Relaxed point defects in Pt2PbIn3 (Pn-3m)

Each is one defect in a periodic cell, named by the atoms that it adds and removes. Nearby atoms may have rearranged, and its site needn't be the most stable one. Unless it was free, the lattice is the bulk crystal's, which may come from another functional.

One interstitial H atom (HIn24Pb8Pt16), relaxed in PBEsol with the lattice free:
49
Lattice="6.4913 6.4912 6.4524 -6.4875 6.4816 -6.4465 -6.4816 6.4876 6.4465" pbc="T T T"
Pt -3.333 6.494 -3.267
Pb -1.669 4.89 -1.657
In -4.927 8.124 -1.651
In -1.682 8.11 -1.654
Pt -0.063 6.496 -0.031
Pt -3.289 9.724 -0.041
Pt -6.534 12.994 0.07
Pb 1.541 1.635 1.571
In -1.678 4.881 1.591
In 1.556 4.881 1.588
Pb -4.924 8.1 1.571
In -1.678 8.116 1.588
Pb 1.549 8.108 1.597
In -8.296 11.232 1.625
In -4.844 11.303 1.614
In -1.662 11.36 1.574
In 1.527 11.361 1.572
H -6.732 12.796 1.667
Pt -0.06 3.265 3.2
Pt -3.295 6.499 3.2
Pt 3.179 6.497 3.204
Pt -6.546 9.714 3.179
Pt -0.062 9.739 3.204
Pt -3.286 12.983 3.184
Pb -1.675 4.884 4.829
In 1.552 4.886 4.822
Pb 4.801 4.877 4.799
In -4.917 8.119 4.796
In -1.673 8.111 4.822
In 1.55 8.11 4.824
In 4.798 8.123 4.801
In -4.93 11.365 4.793
Pb -1.682 11.36 4.799
In 1.564 11.358 4.801
In -4.938 14.59 4.798
In -1.681 14.609 4.796
Pt 6.425 6.503 6.399
Pt -3.317 9.758 6.406
Pt 3.21 9.769 6.398
Pt -0.057 12.984 6.399
Pt -3.333 16.195 6.398
In 4.829 8.13 8.023
In -1.681 11.384 8.021
In 1.571 11.388 8.023
In -1.679 14.574 8.018
In -1.738 8.202 8.06
Pb 1.635 8.194 8.056
Pt -0.057 9.76 9.63
In 1.568 11.366 11.242
